Relaxed structures: PbAt2

Sheets with different numbers of (0001) layers were taken from layered PbAt2, stacked as in the bulk. Each sheet stands free in vacuum, and its atoms and in-plane lattice relaxed.

PbAt2 (R-3m), relaxed in r2SCAN+rVV10:
{"group": "R-3m", "cell": {"a": 4.607, "c": 21.918}, "sites": [["At", "6c", 0, 0, 0.2433], ["Pb", "3a", 0, 0, 0]]}

PbAt2 (R-3m), relaxed in rVV10:
{"group": "R-3m", "cell": {"a": 4.653, "c": 21.749}, "sites": [["At", "6c", 0, 0, 0.2408], ["Pb", "3a", 0, 0, 0]]}

PbAt2 (R-3m), relaxed in r2SCAN+rVV10+SOC:
{"group": "R-3m", "cell": {"a": 4.566, "c": 22.156}, "sites": [["At", "6c", 0, 0, 0.2418], ["Pb", "3a", 0, 0, 0]]}

A sheet of PbAt2 (R-3m), 1 layer, relaxed in rVV10:
3
Lattice="4.6468 0 0 -2.3234 4.0243 0 0 0 17.0323" pbc="T T F"
At 0 2.683 6.5
Pb 0 0 8.516
At 2.323 1.341 10.533

A sheet of PbAt2 (R-3m), 1 layer, relaxed in r2SCAN+rVV10+SOC:
3
Lattice="4.5656 0 0 -2.2828 3.954 0 0 0 17.0323" pbc="T T F"
At 0 2.636 6.488
Pb 0 0 8.516
At 2.283 1.318 10.545

A sheet of PbAt2 (R-3m), 2 layers, relaxed in rVV10:
6
Lattice="4.6438 0 0 -2.3219 4.0216 0 0 0 24.2875" pbc="T T F"
At 0 2.681 6.483
Pb 0 0 8.504
At 2.322 1.341 10.525
At 0 0 13.763
Pb 2.322 1.341 15.783
At 0 2.681 17.804

A sheet of PbAt2 (R-3m), 2 layers, relaxed in r2SCAN+rVV10+SOC:
6
Lattice="4.5663 0 0 -2.2832 3.9545 0 0 0 24.2875" pbc="T T F"
At 0 2.636 6.42
Pb 0 0 8.446
At 2.283 1.318 10.478
At 0 0 13.809
Pb 2.283 1.318 15.842
At 0 2.636 17.867

A sheet of PbAt2 (R-3m), 3 layers, relaxed in rVV10:
9
Lattice="4.647 0 0 -2.3235 4.0244 0 0 0 31.5426" pbc="T T F"
At 0 2.683 6.489
Pb 0 0 8.506
At 2.323 1.341 10.525
At 0 0 13.753
Pb 2.323 1.341 15.771
At 0 2.683 17.79
At 2.323 1.341 21.018
Pb 0 2.683 23.036
At 0 0 25.054

A sheet of PbAt2 (R-3m), 3 layers, relaxed in r2SCAN+rVV10+SOC:
9
Lattice="4.5667 0 0 -2.2834 3.9549 0 0 0 31.5426" pbc="T T F"
At 0 2.637 6.359
Pb 0 0 8.384
At 2.283 1.318 10.417
At 0 0 13.743
Pb 2.283 1.318 15.771
At 0 2.637 17.799
At 2.283 1.318 21.126
Pb 0 2.637 23.158
At 0 0 25.183
